Relaxed point defects in Cd2F5NH4 (P21/m)

Each is one defect in a periodic cell, named by the atoms that it adds and removes. Nearby atoms may have rearranged, and its site needn't be the most stable one. Unless it was free, the lattice is the bulk crystal's, which may come from another functional.

One F vacancy (Cd20F49H40N10, charge +1), relaxed in r2SCAN+rVV10:
119
Lattice="-6.1513 0 7.1062 0 -11.3364 0 5.6834 0 10.6595" pbc="T T T"
H -0.258 -2.845 1.372
H 0.22 -8.511 2.234
F 1.028 -2.884 2.478
F -0.649 -0.416 2.491
F -0.808 -5.036 2.65
N 0.967 -8.51 2.956
H 0.914 -9.364 3.533
H 0.822 -7.691 3.577
H -0.962 -3.661 3.558
H -0.986 -1.986 3.562
N -1.077 -2.82 4.155
F -3.091 -1.127 4.296
F -3.193 -4.562 4.433
F 0.674 -10.762 4.516
Cd -1.624 -10.67 4.474
Cd -1.684 -6.322 4.46
F 0.628 -6.315 4.46
H -2.022 -2.831 4.547
F -1.18 -8.507 4.636
H -0.346 -2.811 4.899
H 0.112 -8.501 5.745
H -4.185 -8.514 5.998
F -5.052 -2.848 5.968
Cd -4.423 -0.752 6.026
H 1.798 -8.502 6.052
F 0.881 -2.827 6.057
F -3.072 -10.262 6.209
F -3.046 -6.805 6.209
F 2.928 -6.77 6.222
Cd -4.566 -5.048 6.185
F -0.939 -5.027 6.216
Cd 1.383 -5.019 6.208
F -0.981 -0.643 6.245
F 2.936 -10.248 6.272
Cd 1.415 -0.678 6.302
N -5.13 -8.535 6.396
N 0.862 -8.506 6.464
H -5.248 -9.411 6.898
H 0.767 -9.345 7.057
H -5.227 -7.742 7.061
H 0.767 -7.667 7.063
H -1.175 -3.667 7.162
H -1.228 -1.993 7.199
N -1.298 -2.845 7.782
Cd -1.796 -10.68 8.029
F 0.521 -10.737 8.013
F -5.415 -6.365 7.975
Cd -1.775 -6.327 8
F 0.542 -6.306 8.002
Cd 4.186 -6.31 8.016
F -3.333 -4.581 7.988
F 2.648 -4.562 8.001
F -3.492 -0.986 8.001
Cd 4.235 -10.674 8.055
F 2.745 -1.095 8.095
F -1.324 -8.52 8.161
H -2.226 -2.913 8.206
H 3.791 -2.91 8.162
H -0.542 -2.843 8.497
H -0.034 -8.487 9.25
H 1.654 -8.463 9.528
F 0.778 -2.841 9.564
F 2.787 -10.24 9.714
H -4.247 -8.427 9.657
F -3.22 -10.295 9.779
F -3.123 -6.806 9.765
F 2.85 -6.781 9.779
Cd -4.656 -5.079 9.751
F -1.033 -5.051 9.766
Cd 1.298 -5.021 9.761
F 4.956 -4.994 9.768
Cd 1.247 -0.678 9.756
F -1.092 -0.64 9.784
Cd -4.594 -0.771 9.915
N 0.726 -8.483 9.959
F 5.293 -0.197 10.165
H 0.65 -9.326 10.55
H 0.632 -7.651 10.568
H 4.776 -3.555 10.641
H -1.211 -3.701 10.732
H -1.246 -2.027 10.764
H 4.848 -1.868 10.802
N -1.309 -2.876 11.348
N 4.694 -2.756 11.297
F 0.456 -10.704 11.531
F 0.463 -6.305 11.546
F 2.587 -4.537 11.539
F 2.564 -1.105 11.538
Cd -1.884 -10.681 11.596
Cd 3.855 -10.55 11.606
Cd -1.869 -6.323 11.569
Cd 4.115 -6.297 11.55
F -3.415 -4.575 11.552
F -1.405 -8.514 11.695
F 4.663 -8.52 11.747
H 3.747 -2.754 11.689
F -3.346 -1.154 11.68
H -2.236 -2.904 11.782
H -0.548 -2.873 12.056
H -0.122 -8.491 12.795
H 1.562 -8.407 13.1
F 0.732 -2.851 13.153
F 2.767 -6.791 13.3
F -1.097 -5.052 13.316
Cd 1.232 -5.03 13.294
Cd 1.168 -0.678 13.266
F -1.122 -0.639 13.338
F 2.673 -10.22 13.435
N 0.629 -8.477 13.514
H 0.584 -9.332 14.087
H 0.502 -7.66 14.137
H -1.321 -3.701 14.231
H -1.359 -2.024 14.252
N -1.43 -2.87 14.843
F 0.373 -10.755 15.064
F 0.356 -6.311 15.102
F -1.454 -8.498 15.298
H -0.669 -2.88 15.549
H -0.198 -8.482 16.326

One F vacancy (Cd20F49H40N10, charge -1), loosely relaxed in r2SCAN+rVV10:
119
Lattice="-6.1513 0 7.1062 0 -11.3364 0 5.6834 0 10.6595" pbc="T T T"
H -0.271 -2.807 1.395
H 0.188 -8.502 2.134
F 0.99 -2.825 2.508
F -0.828 -5.036 2.654
F -0.754 -0.612 2.669
N 0.937 -8.461 2.856
H 0.934 -9.334 3.418
H 0.755 -7.67 3.502
H -1.07 -3.662 3.638
H -0.954 -1.99 3.627
N -1.114 -2.817 4.227
F 0.699 -10.621 4.433
F 0.629 -6.306 4.443
F -3.199 -4.563 4.426
F -3.228 -1.088 4.387
Cd -1.656 -10.693 4.506
Cd -1.685 -6.315 4.46
F -1.229 -8.494 4.59
H -2.048 -2.733 4.635
H -0.377 -2.848 4.959
H 0.067 -8.51 5.724
H -4.136 -8.505 6.004
F -5.077 -2.84 5.974
F -0.886 -0.781 6.039
H 1.73 -8.71 6.07
F 0.916 -2.89 6.091
F 2.918 -10.228 6.18
F -3.053 -6.754 6.21
F 2.915 -6.789 6.227
Cd -4.566 -4.998 6.185
F -0.932 -5.038 6.208
Cd 1.409 -5.035 6.206
Cd -4.531 -0.656 6.181
Cd 1.333 -0.646 6.236
F -2.937 -10.3 6.359
N -5.074 -8.515 6.413
N 0.793 -8.566 6.462
H -5.167 -9.352 7.017
H -5.173 -7.674 7.007
H 0.781 -7.705 7.031
H 0.579 -9.377 7.081
H -1.12 -3.646 7.181
H -1.086 -1.971 7.177
N -1.191 -2.81 7.779
F -3.386 -1.287 7.946
F -5.371 -10.671 7.998
F 0.415 -10.723 7.984
Cd 4.204 -10.671 7.955
F -5.409 -6.309 7.988
Cd -1.766 -6.27 8.006
F 0.571 -6.296 7.989
Cd 4.201 -6.335 8.009
F 2.705 -4.588 7.996
F -3.313 -4.549 7.988
F 2.662 -1.069 7.999
F -1.307 -8.407 8.192
H -2.123 -2.764 8.199
H 3.785 -2.757 8.154
Cd -2.112 -10.539 8.484
H -0.444 -2.815 8.496
H -0.005 -8.477 9.263
H -4.293 -8.277 9.549
H 1.677 -8.615 9.581
F 0.924 -2.879 9.595
F -0.911 -0.925 9.683
Cd 1.285 -0.641 9.734
F 2.863 -10.226 9.751
F -3.157 -6.767 9.756
F 2.844 -6.791 9.774
Cd -4.664 -4.993 9.752
F -1.019 -5.046 9.792
Cd 1.321 -5.037 9.752
F 4.952 -5.032 9.772
Cd -4.533 -0.637 9.795
F 4.974 -0.612 9.757
N 0.741 -8.529 9.988
H 0.572 -9.359 10.589
H 0.705 -7.685 10.582
H 4.738 -3.654 10.742
H -1.111 -2.053 10.736
H 4.784 -1.982 10.713
H -1.283 -3.711 10.853
Cd -2.108 -10.619 11.312
N 4.665 -2.806 11.328
N -1.291 -2.839 11.4
F 0.389 -10.717 11.497
F -3.389 -4.593 11.542
F 2.577 -1.076 11.541
Cd 4.13 -10.694 11.573
Cd -1.87 -6.324 11.568
F 0.48 -6.303 11.552
Cd 4.102 -6.325 11.562
F 2.597 -4.567 11.555
F 4.598 -8.503 11.695
H 3.728 -2.769 11.738
F -3.474 -1.291 11.695
F -1.381 -8.457 11.764
H -2.223 -2.685 11.8
H -0.544 -2.859 12.117
H -0.102 -8.52 12.802
H 1.594 -8.538 13.082
F 0.767 -2.824 13.191
F 2.772 -10.232 13.331
F 2.742 -6.774 13.319
F -1.103 -5.039 13.327
Cd 1.216 -5.008 13.294
F -1.122 -0.586 13.298
Cd 1.173 -0.609 13.263
N 0.665 -8.514 13.509
H 0.569 -9.337 14.129
H 0.593 -7.666 14.095
H -1.322 -1.959 14.228
H -1.369 -3.642 14.252
N -1.436 -2.792 14.836
F 0.391 -10.671 15.114
F 0.373 -6.307 15.093
F -1.444 -8.5 15.277
H -0.68 -2.808 15.551
H -0.138 -8.519 16.35

One F vacancy (Cd20F49H40N10, atomic moments summing to 0.5 μB), loosely relaxed in r2SCAN+rVV10:
119
Lattice="-6.1513 0 7.1062 0 -11.3364 0 5.6834 0 10.6595" pbc="T T T"
H -0.318 -2.867 1.391
H 0.218 -8.52 2.132
F 0.968 -2.89 2.484
F -0.834 -5.054 2.666
F -0.854 -0.663 2.667
N 0.968 -8.483 2.856
H 0.969 -9.363 3.4
H 0.763 -7.71 3.518
H -1.008 -3.679 3.623
H -1.129 -2.011 3.658
N -1.145 -2.862 4.243
F 0.677 -10.7 4.383
F -3.206 -1.091 4.439
Cd -1.672 -10.678 4.466
Cd -1.691 -6.333 4.46
F 0.635 -6.318 4.45
F -3.215 -4.569 4.451
F -1.176 -8.507 4.617
H -2.066 -2.954 4.678
H -0.376 -2.827 4.943
H 0.105 -8.515 5.713
H -4.198 -8.513 5.987
H 1.785 -8.401 6.023
F 0.924 -2.823 6.018
F -5.031 -2.823 6.078
F 2.927 -10.237 6.184
F -3.043 -6.778 6.224
F 2.923 -6.763 6.204
Cd -4.573 -5.018 6.206
F -0.928 -5.027 6.206
Cd 1.396 -5.008 6.198
Cd -4.542 -0.638 6.209
F -0.904 -0.613 6.215
Cd 1.412 -0.644 6.19
F -3.017 -10.23 6.256
N -5.132 -8.514 6.404
N 0.853 -8.489 6.436
H -5.219 -9.344 7.014
H 0.814 -9.347 7.013
H -5.224 -7.674 7
H 0.707 -7.673 7.055
H -1.118 -3.662 7.157
H -1.137 -1.983 7.161
N -1.225 -2.825 7.756
F 0.572 -10.692 7.993
Cd 4.187 -10.684 7.998
F -5.416 -6.322 7.99
Cd -1.77 -6.305 8.005
F 0.543 -6.291 7.992
Cd 4.188 -6.319 8.006
F -3.304 -4.563 8.003
F 2.671 -4.552 7.989
F -3.3 -1.075 8.046
F 2.674 -1.111 7.995
F -5.37 -10.677 8.07
Cd -1.756 -10.679 8.064
F -1.328 -8.508 8.226
H -2.161 -2.843 8.168
H 3.837 -2.842 8.22
H -0.48 -2.815 8.484
H -0.002 -8.512 9.293
H 1.691 -8.46 9.548
H -4.268 -8.264 9.556
F 0.811 -2.837 9.576
Cd 1.311 -5.008 9.75
F 2.846 -10.245 9.77
F -3.127 -6.786 9.76
F 2.834 -6.768 9.764
Cd -4.668 -5.048 9.752
F -1.019 -5.025 9.76
F 4.946 -5.032 9.769
Cd -4.711 -0.743 9.758
F -1.031 -0.669 9.758
Cd 1.308 -0.658 9.752
F 4.982 -0.612 9.797
N 0.769 -8.496 9.99
H 0.713 -9.341 10.584
H 0.665 -7.665 10.596
H -1.169 -3.652 10.714
H 4.711 -3.671 10.713
H 4.75 -1.993 10.74
H -1.302 -1.989 10.792
N 4.626 -2.838 11.321
N -1.318 -2.852 11.354
Cd -1.882 -10.667 11.505
F 0.455 -10.694 11.539
F 0.451 -6.292 11.547
F -3.4 -4.564 11.541
F -3.398 -1.089 11.501
F 2.572 -1.104 11.547
Cd 4.101 -10.682 11.575
Cd -1.857 -6.303 11.563
Cd 4.09 -6.333 11.565
F 2.575 -4.571 11.55
F -1.404 -8.492 11.686
F 4.601 -8.509 11.733
H 3.687 -2.822 11.727
H -2.24 -2.963 11.783
H -0.555 -2.827 12.06
H -0.103 -8.504 12.8
H 1.58 -8.491 13.111
F 0.738 -2.831 13.145
F 2.746 -10.228 13.332
F 2.728 -6.783 13.324
F -1.112 -5.016 13.327
Cd 1.213 -5.014 13.305
F -1.118 -0.629 13.308
Cd 1.202 -0.642 13.297
N 0.643 -8.507 13.522
H 0.554 -9.351 14.112
H 0.543 -7.677 14.132
H -1.272 -3.655 14.311
H -1.3 -1.984 14.314
N -1.377 -2.823 14.915
F 0.361 -10.698 15.105
F 0.357 -6.309 15.1
F -1.486 -8.502 15.266
H -0.628 -2.813 15.637
H -0.204 -8.519 16.346
